Relaxed structures: Cmcm NbB(001) on Fm-3m Cu(111)

3 cells of NbB(001) on 8 of Cu(111), with [310] along [2-31]; the film is strained by +2.2% and +0.2% in the plane and −0.5% along its normal. The learned potential PET-MAD placed the film on the substrate, for up to three pairs of terminations. DFT then relaxed up to 6 Å on each side of the interface, with the rest of the substrate held and the rest of the film rigid, and the same atoms of each slab alone.

The interface (24 B, 48 Cu and 24 Nb atoms), relaxed in r2SCAN+rVV10:
96
Lattice="-1.262 6.5574 0 -6.3098 -2.1858 0 0 0 38.4" pbc="T T F"
Cu -5.047 -1.462 7.597
Cu -6.309 0.724 7.597
Cu -3.785 0.724 7.597
Cu -1.261 0.724 7.597
Cu -5.047 2.909 7.597
Cu -2.523 2.909 7.597
Cu -3.785 5.095 7.597
Cu -1.261 5.095 7.597
Cu -6.31 -0.734 9.625
Cu -3.786 -0.734 9.625
Cu -5.048 1.452 9.625
Cu -2.524 1.452 9.625
Cu -6.31 3.638 9.625
Cu -3.786 3.638 9.625
Cu -1.262 3.638 9.625
Cu -2.524 5.823 9.625
Cu -6.305 -2.184 11.657
Cu -5.043 0.002 11.657
Cu -2.519 0.002 11.657
Cu -6.305 2.188 11.657
Cu -3.781 2.188 11.657
Cu -1.257 2.188 11.657
Cu -5.043 4.374 11.657
Cu -2.519 4.374 11.657
Cu -5.061 -1.447 13.644
Cu -1.284 0.722 13.74
Cu -6.312 0.756 13.74
Cu -3.779 0.766 13.687
Cu -5.011 2.899 13.693
Cu -3.752 5.081 13.694
Cu -1.288 5.08 13.687
Cu -2.512 2.91 13.776
Cu -3.749 -0.702 15.564
Cu -6.313 3.599 15.564
Cu -6.315 -0.724 15.706
Cu -5.032 1.41 15.868
Cu -2.53 1.463 15.874
Cu -1.269 3.646 15.874
Cu -3.849 3.681 15.865
Cu -2.474 5.84 15.87
Cu -4.84 -1.579 17.41
Cu -2.78 -0.313 17.739
Cu -6.169 2.561 17.738
Cu -1.111 2.097 17.848
Cu -3.738 2.269 17.944
Cu -2.574 4.285 17.945
Cu -5.067 0.419 18.679
Cu -1.636 6.361 18.679
Nb -5.399 4.572 19.83
B -6.493 -0.625 19.888
Nb -2.536 0.984 19.926
B -4.825 2.229 19.882
Nb -0.86 3.885 19.926
B -3.083 5.246 19.882
B -2.707 -0.86 21.407
Nb -4.938 0.397 21.417
B -1.027 2.047 21.428
B -5.659 2.77 21.407
Nb -3.264 3.339 21.364
Nb -1.553 6.26 21.417
B -6.443 -0.654 23
Nb -2.504 0.954 22.996
B -4.753 2.254 22.988
Nb -0.818 3.873 22.996
Nb -5.442 4.596 22.979
B -3.069 5.17 22.988
B -2.686 -0.883 24.563
Nb -4.94 0.42 24.563
B -1.004 2.034 24.568
B -5.629 2.763 24.563
Nb -3.256 3.334 24.554
Nb -1.575 6.249 24.563
B -6.437 -0.657 26.131
Nb -2.512 0.96 26.131
B -4.754 2.258 26.131
Nb -0.829 3.875 26.131
Nb -5.456 4.603 26.131
B -3.071 5.172 26.131
B -2.688 -0.882 27.695
Nb -4.938 0.419 27.716
B -1.005 2.033 27.695
B -5.632 2.761 27.695
Nb -3.255 3.333 27.716
Nb -1.573 6.247 27.716
B -6.417 -0.671 29.254
Nb -2.526 0.97 29.331
B -4.735 2.243 29.254
Nb -0.844 3.884 29.331
Nb -5.471 4.612 29.331
B -3.052 5.157 29.254
B -0.924 1.988 30.744
B -5.551 2.717 30.744
B -3.869 5.631 30.744
Nb -5.009 0.459 30.815
Nb -3.326 3.374 30.815
Nb -1.644 6.288 30.815

The strained slab of Cmcm NbB(001) alone (24 B and 24 Nb atoms), relaxed in r2SCAN+rVV10:
48
Lattice="-1.262 6.5574 0 -6.3098 -2.1858 0 0 0 24" pbc="T T F"
B -6.519 -0.619 6.627
Nb -2.447 0.916 6.577
B -4.836 2.295 6.627
Nb -0.765 3.83 6.577
Nb -5.392 4.559 6.577
B -3.153 5.21 6.627
Nb -4.923 0.402 8.025
Nb -3.24 3.316 8.025
Nb -1.557 6.231 8.025
B -2.719 -0.87 8.115
B -1.037 2.044 8.115
B -5.664 2.773 8.115
Nb -2.494 0.943 9.646
Nb -0.812 3.857 9.646
Nb -5.439 4.586 9.646
B -6.435 -0.668 9.656
B -4.752 2.247 9.656
B -3.07 5.161 9.656
B -2.684 -0.891 11.23
Nb -4.939 0.412 11.213
B -1.002 2.024 11.23
B -5.629 2.752 11.23
Nb -3.256 3.326 11.213
Nb -1.574 6.24 11.213
B -6.436 -0.665 12.787
Nb -2.511 0.952 12.786
B -4.754 2.249 12.787
Nb -0.829 3.866 12.786
Nb -5.456 4.595 12.786
B -3.071 5.164 12.787
B -2.687 -0.89 14.35
Nb -4.937 0.41 14.371
B -1.005 2.024 14.35
B -5.632 2.753 14.35
Nb -3.255 3.324 14.371
Nb -1.572 6.239 14.371
B -6.417 -0.68 15.909
B -4.734 2.234 15.909
B -3.052 5.149 15.909
Nb -2.526 0.961 15.986
Nb -0.843 3.875 15.986
Nb -5.47 4.604 15.986
B -0.924 1.98 17.4
B -5.551 2.708 17.4
B -3.868 5.623 17.4
Nb -5.008 0.451 17.471
Nb -3.326 3.365 17.471
Nb -1.643 6.28 17.471
